Relaxed surfaces of CsLiGa2Se2Te2 (P2)

Miller indices refer to the conventional cell with roughly a = 5.9 Å, b = 5.9 Å, c = 8.3 Å, beta = 110.9°. A slab's termination, or an adsorbate's site, needn't be the most stable one. Unless it was free, the lattice is the bulk crystal's, which may come from another functional.

A (21-2) slab (10 Cs, 20 Ga, 10 Li, 20 Se and 20 Te atoms), relaxed in r2SCAN+rVV10 with the first 30 atoms held:
80
Lattice="13.108 0 0 -2.389 16.7676 0 0 0 28.3884" pbc="T T F"
Ga 3.88 7.239 11.94
Ga 2.686 15.623 11.94
Se 5.776 5.692 12.118
Se 4.582 14.076 12.118
Se 0.423 0.01 12.993
Se -0.771 8.394 12.993
Te 9.662 5.109 13.182
Ga 7.649 6.842 13.185
Li 1.161 6.852 13.156
Te 8.468 13.493 13.182
Li -0.034 15.236 13.156
Ga 6.454 15.226 13.185
Cs 7.008 2.474 13.739
Cs 5.814 10.858 13.739
Ga 11.617 6.474 14.341
Te 3.162 8.224 14.294
Ga 10.423 14.858 14.341
Te 1.967 16.607 14.294
Se 0.405 4.927 14.52
Se -0.789 13.311 14.52
Se 6.966 7.629 15.395
Se 5.771 16.012 15.395
Te 4.291 4.344 15.584
Ga 2.278 6.077 15.587
Li 8.898 6.087 15.557
Te 3.097 12.727 15.584
Ga 1.083 14.461 15.587
Li 7.703 14.47 15.557
Cs 1.637 1.709 16.14
Cs 0.443 10.093 16.14
Li 11.714 7.528 7.739
Li 10.678 16.391 7.944
Te 7.454 7.227 8.081
Te 6.49 14.853 8.128
Ga 4.647 7.859 8.317
Se 10.659 9.697 8.415
Ga 1.759 16.375 8.621
Cs 4.888 3.873 9.146
Te 0.067 9.484 9.069
Cs 3.78 12.329 9.106
Te 1.65 1.282 9.156
Se 10.263 14.62 9.596
Se 11.133 6.152 9.731
Ga 9.413 7.887 9.662
Ga 8.054 15.41 9.946
Li 5.176 16.041 10.238
Se 5.571 0.734 10.569
Te 1.925 5.963 10.645
Li 6.529 7.737 10.602
Se 4.465 9.141 10.577
Te 0.76 14.295 10.696
Ga -0.269 7.485 10.782
Ga -1.298 16.096 10.759
Cs 12.477 3.179 11.537
Cs 11.229 11.59 11.537
Te 9.721 0.438 11.671
Te 8.562 8.953 11.909
Te 10.902 7.488 16.668
Ga 5.025 14.088 16.652
Te 9.71 15.824 16.682
Ga 6.111 5.851 16.835
Se 6.89 12.549 16.856
Se 8.186 4.206 17.018
Se 1.598 6.872 17.752
Se 0.586 15.162 17.831
Ga 10.043 5.35 17.863
Ga 8.439 13.92 18.171
Li 2.494 13.201 18.434
Cs 9.536 1.261 18.525
Li 3.62 5.048 18.51
Cs 7.941 9.518 18.532
Ga 0.699 4.915 18.735
Ga -0.449 13.169 18.692
Te 4.645 15.161 19.017
Te 5.692 6.657 19.147
Se 2.066 3.237 19.296
Se 0.959 11.532 19.336
Te 10.264 12.559 19.356
Te 11.437 4.545 19.754
Se 7.016 14.744 19.946
